Relaxed structures: Pnma Sr2Sn(101) on I4/mmm Sr4P2O(001)

2 cells of Sr2Sn(101) on 6 of Sr4P2O(001), with [010] along [2-10]; the film is strained by +3.5% and −5.0% in the plane and +0.7% along its normal. The learned potential PET-MAD placed the film on the substrate, for up to three pairs of terminations. DFT then relaxed up to 6 Å on each side of the interface, with the rest of the substrate held and the rest of the film rigid, and the same atoms of each slab alone.

The interface (18 O, 36 P, 32 Sn and 136 Sr atoms), relaxed in r2SCAN+rVV10:
222
Lattice="4.796 9.592 0 -9.592 9.592 0 0 0 61.44" pbc="T T F"
Sr 0.003 0.01 6.794
Sr -4.793 4.805 6.794
Sr 0.003 4.805 6.794
Sr -4.793 9.601 6.794
Sr 0.003 9.601 6.794
Sr -4.793 14.397 6.794
P -2.405 7.189 7.361
P 2.391 7.189 7.361
P -7.2 11.985 7.361
P -2.404 11.985 7.361
P 2.391 11.985 7.361
P -2.405 16.781 7.361
O -0.001 4.795 9.387
O -4.797 9.591 9.387
O -0.001 9.591 9.387
O 4.795 9.591 9.387
O -4.797 14.387 9.387
O -0.001 14.387 9.387
Sr -0.003 2.398 9.507
Sr -2.399 4.796 9.504
Sr 2.397 4.796 9.504
Sr -4.799 7.194 9.507
Sr -0.003 7.194 9.507
Sr -7.195 9.592 9.504
Sr -2.399 9.592 9.504
Sr 2.397 9.592 9.504
Sr -4.799 11.99 9.507
Sr -0.003 11.99 9.507
Sr -2.399 14.388 9.504
Sr -4.799 16.786 9.507
P -2.398 2.398 11.715
P -7.194 7.194 11.715
P -2.398 7.194 11.715
P 2.398 7.194 11.715
P -7.194 11.99 11.715
P -2.398 11.99 11.715
Sr 0 0 12.351
Sr -4.796 4.796 12.351
Sr 0 4.796 12.351
Sr -4.796 9.592 12.351
Sr 0 9.592 12.351
Sr -4.796 14.388 12.351
Sr -2.398 2.398 14.743
Sr -7.194 7.194 14.743
Sr -2.398 7.194 14.743
Sr 2.398 7.194 14.743
Sr -7.194 11.99 14.743
Sr -2.398 11.99 14.743
P 0 0 15.379
P -4.796 4.796 15.379
P 0 4.796 15.379
P -4.796 9.592 15.379
P 0 9.592 15.379
P -4.796 14.388 15.379
O -2.398 2.398 17.534
Sr 0 2.398 17.534
Sr -2.398 4.796 17.534
Sr 2.398 4.796 17.534
O -7.194 7.194 17.534
Sr -4.796 7.194 17.534
O -2.398 7.194 17.534
Sr 0 7.194 17.534
O 2.398 7.194 17.534
Sr -7.194 9.592 17.534
Sr -2.398 9.592 17.534
Sr 2.398 9.592 17.534
O -7.194 11.99 17.534
Sr -4.796 11.99 17.534
O -2.398 11.99 17.534
Sr 0 11.99 17.534
Sr -2.398 14.388 17.534
Sr -4.796 16.786 17.534
P 0 0 19.688
P -4.796 4.796 19.688
P 0 4.796 19.688
P -4.796 9.592 19.688
P 0 9.592 19.688
P -4.796 14.388 19.688
Sr -2.398 2.398 20.325
Sr -7.194 7.194 20.325
Sr -2.398 7.194 20.325
Sr 2.398 7.194 20.325
Sr -7.194 11.99 20.325
Sr -2.398 11.99 20.325
Sr 0 0 22.716
Sr -4.796 4.796 22.716
Sr 0 4.796 22.716
Sr -4.796 9.592 22.716
Sr 0 9.592 22.716
Sr -4.796 14.388 22.716
P -2.398 2.398 23.353
P -7.194 7.194 23.353
P -2.398 7.194 23.353
P 2.398 7.194 23.353
P -7.194 11.99 23.353
P -2.398 11.99 23.353
O 0.004 9.612 25.276
Sr -2.391 14.368 25.337
O -4.814 4.813 25.411
Sr -4.762 7.205 25.373
Sr 2.355 9.58 25.364
Sr -4.793 16.786 25.419
Sr -0.012 2.392 25.521
Sr 2.404 4.822 25.491
Sr 0.028 12.001 25.519
O -4.793 14.376 25.513
Sr -2.403 4.8 25.561
O 0.023 4.787 25.554
Sr -0.039 7.223 25.588
O -4.806 9.575 25.579
Sr -2.366 9.612 25.594
O 4.758 9.585 25.585
Sr -4.822 11.949 25.576
Sr -7.208 9.596 25.709
P -2.448 7.136 27.523
P -2.356 12.078 27.552
P -2.345 2.427 27.664
P 2.35 7.178 27.663
P -2.547 16.793 27.658
P -7.162 11.975 27.997
Sr -4.513 14.412 28.097
Sr 4.378 9.409 28.181
Sr -0.36 14.623 28.248
Sr 0.177 4.726 28.257
Sr -4.711 9.26 28.401
Sr 0.454 9.912 28.637
Sn -2.36 11.203 30.241
Sr -1.744 7.463 30.343
Sr -2.872 3.332 30.609
Sr 2.639 6.662 30.805
Sr -2.891 17.131 30.843
Sr 0.626 1.829 30.988
Sr -5.539 12.467 30.996
Sn -4.702 6.454 31.167
Sn 2.606 9.785 31.578
Sn 0.011 4.902 31.738
Sr -1.901 13.789 32.282
Sr -4.169 9.332 32.45
Sr -0.294 10.482 33.019
Sn -7.069 10.261 33.509
Sn -4.687 15.026 33.489
Sr -2.639 5.727 33.584
Sr -5.088 18.163 34.063
Sr -7.5 13.416 34.154
Sr -1.637 2.289 34.648
Sr 0.825 7.209 34.632
Sr -6.258 7.019 34.772
Sr -3.802 11.96 35.02
Sn 0.023 13.231 35.028
Sn -2.255 8.622 35.075
Sn 0.339 4.4 36.869
Sn 2.737 9.196 36.869
Sr -7.798 10.647 36.955
Sr -5.4 15.442 36.955
Sr -2.801 5.769 37.23
Sr -0.404 10.565 37.23
Sr -4.197 9.187 37.685
Sr -1.8 13.983 37.685
Sn -7.083 7.536 38.251
Sn -4.685 12.332 38.251
Sr -1.663 2.389 38.639
Sr 0.735 7.185 38.639
Sr -7.445 13.367 39.711
Sr -5.047 18.163 39.711
Sn -2.026 8.215 40.098
Sn 0.372 13.011 40.098
Sr -4.91 6.565 40.664
Sr -2.513 11.361 40.664
Sr -6.307 9.987 41.117
Sr -3.909 14.783 41.117
Sr -1.312 5.101 41.394
Sr 1.086 9.897 41.394
Sn 0.143 1.76 41.481
Sn 2.541 6.556 41.481
Sn -6.743 7.233 43.359
Sr -2.891 8.684 43.445
Sn -4.346 12.029 43.359
Sr -0.493 13.48 43.445
Sr -7.486 13.398 43.721
Sr -5.088 18.194 43.721
Sr -1.688 2.428 44.175
Sr 0.71 7.224 44.175
Sn -2.176 5.573 44.742
Sn 0.222 10.369 44.742
Sr -6.348 10.018 45.129
Sr -3.95 14.814 45.129
Sr -4.936 6.608 46.202
Sr -2.538 11.404 46.202
Sn 0.483 1.457 46.588
Sn 2.881 6.253 46.588
Sr -0.004 4.603 47.154
Sr 2.394 9.398 47.154
Sr -1.4 8.024 47.607
Sr 0.998 12.82 47.607
Sr -5.997 12.73 47.885
Sr -3.599 17.526 47.885
Sn -4.542 9.389 47.972
Sn -2.144 14.185 47.972
Sn -1.836 5.27 49.849
Sn 0.561 10.066 49.849
Sr -0.486 1.893 49.984
Sr 1.912 6.689 49.984
Sr -4.956 6.615 50.207
Sr -2.558 11.411 50.207
Sr -6.366 9.933 50.718
Sr -3.968 14.729 50.718
Sn -6.825 13.071 51.397
Sn -4.427 17.867 51.397
Sr -1.502 8.137 51.64
Sr 0.895 12.933 51.64
Sr -0.06 4.639 52.633
Sr 2.338 9.435 52.633
Sn -4.392 8.67 53.101
Sn -1.994 13.465 53.101
Sr -6.983 6.992 53.824
Sr -8.623 10.776 53.85
Sr -4.585 11.788 53.824
Sr -6.224 15.572 53.85
Sn -2.008 2.628 54.244
Sn 0.39 7.424 54.244
Sr -2.752 6.085 54.748
Sr -0.354 10.881 54.748

The strained slab of Pnma Sr2Sn(101) alone (32 Sn and 64 Sr atoms), relaxed in r2SCAN+rVV10:
96
Lattice="4.796 9.592 0 -9.592 9.592 0 0 0 38.4" pbc="T T F"
Sr -1.492 7.745 6.862
Sr 0.913 12.546 6.867
Sn -4.612 6.367 7.406
Sn -2.21 11.161 7.404
Sr 0.324 2.001 7.819
Sr 2.718 6.796 7.821
Sr -7.579 7.777 7.848
Sr -5.176 12.573 7.845
Sn 0.117 5.119 8.485
Sn 2.521 9.915 8.483
Sr -4.139 9.138 9.054
Sr -1.742 13.931 9.053
Sr -2.748 5.639 9.998
Sr -0.346 10.431 9.996
Sn -7.005 10.313 10.197
Sn -4.606 15.109 10.196
Sr -7.491 13.46 10.889
Sr -5.095 18.256 10.889
Sr -1.724 2.375 11.444
Sr 0.672 7.169 11.448
Sr -6.171 7.099 11.664
Sr -3.77 11.896 11.665
Sn -2.405 8.501 11.87
Sn -0.008 13.295 11.87
Sn 0.288 4.422 13.639
Sn 2.686 9.218 13.639
Sr -7.849 10.669 13.726
Sr -5.451 15.465 13.726
Sr -2.853 5.792 14.001
Sr -0.455 10.588 14.001
Sr -4.249 9.21 14.456
Sr -1.851 14.006 14.456
Sn -7.135 7.559 15.022
Sn -4.737 12.355 15.022
Sr -1.714 2.411 15.409
Sr 0.683 7.207 15.409
Sr -7.496 13.389 16.482
Sr -5.098 18.185 16.482
Sn -2.077 8.238 16.869
Sn 0.321 13.034 16.869
Sr -4.962 6.588 17.434
Sr -2.564 11.384 17.434
Sr -6.358 10.009 17.888
Sr -3.96 14.805 17.888
Sr -1.363 5.123 18.165
Sr 1.035 9.919 18.165
Sn 0.092 1.782 18.252
Sn 2.49 6.578 18.252
Sn -6.795 7.255 20.13
Sn -4.397 12.051 20.13
Sr -2.942 8.706 20.216
Sr -0.544 13.502 20.216
Sr -7.537 13.421 20.491
Sr -5.139 18.217 20.491
Sr -1.739 2.451 20.946
Sr 0.659 7.247 20.946
Sn -2.227 5.596 21.512
Sn 0.17 10.392 21.512
Sr -6.399 10.04 21.899
Sr -4.001 14.836 21.899
Sr -4.987 6.631 22.972
Sr -2.589 11.427 22.972
Sn 0.432 1.479 23.359
Sn 2.83 6.275 23.359
Sr -0.055 4.625 23.925
Sr 2.343 9.421 23.925
Sr -1.451 8.047 24.378
Sr 0.947 12.843 24.378
Sn -4.593 9.411 24.742
Sr -6.048 12.753 24.655
Sn -2.195 14.207 24.742
Sr -3.65 17.549 24.655
Sn -1.887 5.293 26.62
Sn 0.51 10.089 26.62
Sr -0.537 1.916 26.755
Sr 1.861 6.712 26.755
Sr -5.007 6.637 26.977
Sr -2.609 11.433 26.977
Sr -6.417 9.956 27.489
Sr -4.019 14.752 27.489
Sn -6.876 13.093 28.167
Sn -4.478 17.889 28.167
Sr -1.554 8.159 28.411
Sr 0.844 12.955 28.411
Sr -0.111 4.661 29.404
Sr 2.286 9.457 29.404
Sn -4.443 8.692 29.872
Sn -2.045 13.488 29.872
Sr -8.674 10.798 30.621
Sr -4.636 11.81 30.594
Sr -6.276 15.594 30.621
Sr -2.238 16.606 30.594
Sn -2.059 2.651 31.015
Sn 0.339 7.447 31.015
Sr -2.803 6.107 31.519
Sr -0.406 10.903 31.519

The interface (18 O, 36 P, 32 Sn and 136 Sr atoms), relaxed in r2SCAN+rVV10:
222
Lattice="4.796 9.592 0 -9.592 9.592 0 0 0 61.44" pbc="T T F"
Sr 0.003 0.01 6.76
Sr -4.793 4.805 6.76
Sr 0.003 4.805 6.76
Sr -4.793 9.601 6.76
Sr 0.003 9.601 6.76
Sr -4.793 14.397 6.76
P -2.405 7.189 7.327
P 2.391 7.189 7.327
P -7.2 11.985 7.327
P -2.404 11.985 7.327
P 2.391 11.985 7.327
P -2.405 16.781 7.327
O -0.001 4.795 9.353
O -4.797 9.591 9.353
O -0.001 9.591 9.353
O 4.795 9.591 9.353
O -4.797 14.387 9.353
O -0.001 14.387 9.353
Sr -0.003 2.398 9.473
Sr -2.399 4.796 9.47
Sr 2.397 4.796 9.47
Sr -4.799 7.194 9.473
Sr -0.003 7.194 9.473
Sr -7.195 9.592 9.47
Sr -2.399 9.592 9.47
Sr 2.397 9.592 9.47
Sr -4.799 11.99 9.473
Sr -0.003 11.99 9.473
Sr -2.399 14.388 9.47
Sr -4.799 16.786 9.473
P -2.398 2.398 11.681
P -7.194 7.194 11.681
P -2.398 7.194 11.681
P 2.398 7.194 11.681
P -7.194 11.99 11.681
P -2.398 11.99 11.681
Sr 0 0 12.317
Sr -4.796 4.796 12.317
Sr 0 4.796 12.317
Sr -4.796 9.592 12.317
Sr 0 9.592 12.317
Sr -4.796 14.388 12.317
Sr -2.398 2.398 14.709
Sr -7.194 7.194 14.709
Sr -2.398 7.194 14.709
Sr 2.398 7.194 14.709
Sr -7.194 11.99 14.709
Sr -2.398 11.99 14.709
P 0 0 15.345
P -4.796 4.796 15.345
P 0 4.796 15.345
P -4.796 9.592 15.345
P 0 9.592 15.345
P -4.796 14.388 15.345
O -2.398 2.398 17.5
Sr 0 2.398 17.5
Sr -2.398 4.796 17.5
Sr 2.398 4.796 17.5
O -7.194 7.194 17.5
Sr -4.796 7.194 17.5
O -2.398 7.194 17.5
Sr 0 7.194 17.5
O 2.398 7.194 17.5
Sr -7.194 9.592 17.5
Sr -2.398 9.592 17.5
Sr 2.398 9.592 17.5
O -7.194 11.99 17.5
Sr -4.796 11.99 17.5
O -2.398 11.99 17.5
Sr 0 11.99 17.5
Sr -2.398 14.388 17.5
Sr -4.796 16.786 17.5
P 0 0 19.654
P -4.796 4.796 19.654
P 0 4.796 19.654
P -4.796 9.592 19.654
P 0 9.592 19.654
P -4.796 14.388 19.654
Sr -2.398 2.398 20.291
Sr -7.194 7.194 20.291
Sr -2.398 7.194 20.291
Sr 2.398 7.194 20.291
Sr -7.194 11.99 20.291
Sr -2.398 11.99 20.291
Sr 0 0 22.682
Sr -4.796 4.796 22.682
Sr 0 4.796 22.682
Sr -4.796 9.592 22.682
Sr 0 9.592 22.682
Sr -4.796 14.388 22.682
P -2.398 2.398 23.319
P -7.194 7.194 23.319
P -2.398 7.194 23.319
P 2.398 7.194 23.319
P -7.194 11.99 23.319
P -2.398 11.99 23.319
O -4.825 4.844 25.203
Sr -0.012 2.364 25.264
Sr -2.37 9.565 25.334
Sr 2.352 9.592 25.305
Sr -2.452 4.821 25.435
O 4.756 9.549 25.404
O -4.781 9.615 25.412
O 0.008 9.605 25.391
Sr -4.691 12.016 25.359
Sr -0.055 12.063 25.42
O -0.024 4.746 25.518
Sr -4.813 7.209 25.465
Sr -4.762 16.727 25.471
Sr 0.008 7.168 25.594
Sr -7.181 9.653 25.561
Sr -7.185 14.36 25.614
O -4.769 14.363 25.801
Sr -2.323 14.464 25.979
P -2.352 11.836 27.511
P 2.333 11.973 27.544
P -7.374 11.926 27.648
P -2.325 7.298 27.669
P -7.167 7.548 27.767
P 2.215 7.212 27.859
Sr 4.497 9.522 27.955
Sr -0.106 4.246 28.075
Sr -4.497 9.689 28.126
Sr 0.03 9.846 28.088
Sr -5.001 13.9 28.501
Sr -4.009 5.174 28.991
Sr -0.257 7.049 30.035
Sn -2.336 15.887 30.184
Sr -7.46 9.639 30.31
Sr -1.792 12.236 30.47
Sr 2.643 11.509 30.617
Sn -4.847 11.369 31.015
Sr 3.29 7.915 31.404
Sr 1.294 3.384 31.597
Sr -3.649 8.301 31.718
Sn -2.031 4.934 31.769
Sn 0.084 9.709 31.765
Sr -4.195 14.172 32.382
Sn 0.251 0.716 33.533
Sn 2.616 5.52 33.728
Sr -2.668 17.024 33.668
Sr -5.825 11.465 34.035
Sr -0.446 7.011 34.091
Sr 1.913 11.644 34.193
Sr -4.189 5.434 34.328
Sr -1.951 10.58 34.337
Sn -4.658 8.596 35.098
Sn -2.311 13.715 35.082
Sr 0.618 3.503 35.466
Sr 3.016 8.299 35.466
Sr -7.562 9.685 36.538
Sr -5.164 14.481 36.538
Sn -2.142 4.534 36.925
Sn 0.255 9.33 36.925
Sr -2.629 7.68 37.491
Sr -0.231 12.476 37.491
Sr -4.026 11.101 37.944
Sr -1.628 15.897 37.944
Sr 0.969 6.215 38.221
Sr 3.367 11.011 38.221
Sn -7.168 12.466 38.309
Sn -4.77 17.262 38.309
Sn -4.462 8.347 40.186
Sn -2.064 13.143 40.186
Sr -3.008 5.002 40.273
Sr -0.61 9.798 40.273
Sr -7.603 9.716 40.548
Sr -5.205 14.512 40.548
Sr 0.593 3.543 41.003
Sr 2.991 8.339 41.003
Sn 0.105 6.688 41.569
Sn 2.503 11.483 41.569
Sr -4.067 11.132 41.956
Sr -1.669 15.928 41.956
Sr -2.655 7.722 43.029
Sr -0.257 12.518 43.029
Sn -6.827 12.163 43.416
Sn -4.429 16.959 43.416
Sr -0.12 0.921 43.981
Sr 2.278 5.717 43.981
Sr -1.516 4.343 44.435
Sr 0.882 9.139 44.435
Sr -6.114 9.048 44.712
Sr -3.716 13.844 44.712
Sn -4.659 5.707 44.799
Sn -2.261 10.503 44.799
Sn 0.445 6.384 46.677
Sn 2.843 11.18 46.677
Sr -7.692 12.631 46.763
Sr -5.295 17.427 46.763
Sr -2.696 7.754 47.038
Sr -0.298 12.55 47.038
Sr -4.092 11.172 47.493
Sr -1.694 15.968 47.493
Sn -6.978 9.521 48.059
Sn -4.58 14.317 48.059
Sr -1.558 4.373 48.447
Sr 0.84 9.169 48.447
Sr -0.146 0.964 49.519
Sr 2.252 5.76 49.519
Sn -4.318 5.404 49.906
Sn -1.92 10.2 49.906
Sr -4.743 8.533 50.554
Sr -2.345 13.328 50.554
Sr -6.245 11.899 50.89
Sr -3.847 16.695 50.89
Sr -1.216 7.078 51.206
Sr 1.182 11.874 51.206
Sn 0.16 3.726 51.379
Sn 2.558 8.522 51.379
Sn -6.907 9.086 53.099
Sn -4.509 13.882 53.099
Sr -0.388 0.971 53.289
Sr 2.01 5.767 53.289
Sr -5.021 6.047 53.431
Sr -2.623 10.843 53.431
Sn -2.117 7.655 54.258
Sn 0.281 12.451 54.258
Sr -1.682 4.477 54.522
Sr 0.716 9.273 54.522
Sr -6.445 11.807 54.835
Sr -4.047 16.603 54.835

The strained slab of Pnma Sr2Sn(101) alone (32 Sn and 64 Sr atoms), relaxed in r2SCAN+rVV10:
96
Lattice="4.796 9.592 0 -9.592 9.592 0 0 0 38.4" pbc="T T F"
Sr -1.745 8.46 6.833
Sr 2.212 11.819 7.008
Sr -7.49 9.949 7.112
Sr -5.15 13.925 7.182
Sn -3.037 16.308 7.293
Sn -4.096 10.843 7.587
Sr 3.344 8.104 8.242
Sr -1.525 13.182 8.266
Sr 0.494 3.914 8.44
Sn -2.6 5.21 8.427
Sr -4.912 7.777 8.547
Sn 0.434 9.773 8.731
Sn 0.243 0.862 10.147
Sn 2.684 5.483 10.318
Sr -5.617 11.71 10.473
Sr -3.378 16.498 10.523
Sr -0.513 7.041 10.67
Sr -2.128 10.346 10.899
Sr 1.855 11.796 10.89
Sr -4.353 5.542 11.315
Sn -2.43 13.474 11.798
Sn -4.907 8.651 11.909
Sr 0.534 3.518 12.155
Sr 2.932 8.314 12.155
Sr -7.646 9.7 13.228
Sr -5.248 14.496 13.228
Sn -2.227 4.548 13.614
Sn 0.172 9.345 13.614
Sr -2.713 7.694 14.181
Sr -0.316 12.49 14.181
Sr -4.11 11.116 14.634
Sr -1.712 15.912 14.634
Sr 0.885 6.23 14.911
Sr 3.283 11.026 14.911
Sn -7.252 12.481 14.998
Sn -4.854 17.277 14.998
Sn -4.546 8.362 16.875
Sn -2.148 13.158 16.875
Sr -3.092 5.017 16.962
Sr -0.694 9.813 16.962
Sr -7.687 9.731 17.237
Sr -5.289 14.527 17.237
Sr 0.509 3.557 17.692
Sr 2.907 8.353 17.692
Sn 0.021 6.702 18.258
Sn 2.419 11.498 18.258
Sr -4.151 11.147 18.645
Sr -1.753 15.943 18.645
Sr -2.739 7.737 19.718
Sr -0.341 12.533 19.718
Sn -6.911 12.178 20.105
Sn -4.513 16.974 20.105
Sr -0.204 0.935 20.671
Sr 2.194 5.731 20.671
Sr -1.6 4.357 21.124
Sr 0.797 9.153 21.124
Sr -6.198 9.063 21.401
Sr -3.8 13.859 21.401
Sn -4.743 5.722 21.488
Sn -2.345 10.518 21.488
Sn 0.361 6.399 23.366
Sn 2.759 11.195 23.366
Sr -7.776 12.646 23.452
Sr -5.378 17.442 23.452
Sr -2.78 7.768 23.728
Sr -0.382 12.564 23.728
Sr -4.176 11.186 24.182
Sr -1.778 15.982 24.182
Sn -7.062 9.535 24.748
Sn -4.664 14.331 24.748
Sr -1.642 4.388 25.136
Sr 0.756 9.184 25.136
Sr -0.23 0.978 26.208
Sr 2.168 5.774 26.208
Sn -4.402 5.419 26.595
Sn -2.004 10.215 26.595
Sr -4.827 8.547 27.244
Sr -2.429 13.343 27.244
Sr -6.329 11.914 27.579
Sr -3.931 16.71 27.579
Sr -1.3 7.092 27.895
Sr 1.098 11.888 27.895
Sn 0.076 3.741 28.068
Sn 2.474 8.537 28.068
Sn -6.991 9.101 29.789
Sn -4.593 13.897 29.789
Sr -0.472 0.986 29.979
Sr 1.926 5.781 29.979
Sr -5.105 6.062 30.12
Sr -2.707 10.858 30.12
Sn -2.201 7.669 30.948
Sn 0.197 12.465 30.948
Sr -1.766 4.492 31.211
Sr 0.632 9.287 31.211
Sr -6.529 11.822 31.524
Sr -4.131 16.618 31.524
